Relaxed point defects in TiCoSb (P-62m)

Each is one defect in a periodic cell, named by the atoms that it adds and removes. Nearby atoms may have rearranged, and its site needn't be the most stable one. Unless it was free, the lattice is the bulk crystal's, which may come from another functional.

One interstitial H atom (Co12HSb12Ti12, net moment 0.5 μB), relaxed in r2SCAN with the lattice free:
37
Lattice="-3.2624 5.6507 -3.9938 9.6998 5.6003 -3.994 19.3995 11.2009 -15.9759" pbc="T T T"
Sb 19.349 18.697 -19.85
Co 21.823 18.167 -19.457
Co 17.67 16.772 -19.443
Ti 21.095 14.038 -17.963
Ti 17.514 14.524 -17.963
Sb 22.876 16.343 -17.962
Ti 20.002 16.748 -17.963
Co 17.671 16.772 -16.483
Co 18.628 12.501 -15.966
Sb 16.181 13.063 -15.996
Sb 19.364 14.901 -15.935
Sb 12.901 14.975 -15.856
Co 15.408 15.465 -15.449
Sb 18.847 10.92 -13.969
Ti 16.063 11.132 -13.969
H 11.824 13.085 -13.969
Ti 14.262 13.434 -13.969
Co 12.123 12.566 -12.474
Sb 9.649 13.096 -12.081
Co 12.103 9.867 -11.684
Co 14.471 11.234 -11.684
Ti 10.867 7.666 -9.975
Ti 7.733 8.876 -9.975
Ti 14.095 9.15 -9.975
Ti 9.863 11.274 -9.974
Co 5.708 9.865 -8.495
Sb 3.202 9.374 -8.087
Co 8.928 6.901 -7.978
Sb 9.664 9.3 -8.008
Sb 6.481 7.463 -7.947
Ti 7.296 5.604 -5.981
Sb 10.187 5.92 -5.981
Sb 2.953 6.048 -5.981
Ti 4.673 8.278 -5.981
Ti 1.584 8.419 -5.981
Co 2.404 4.267 -4.271
Co 4.771 5.634 -4.271
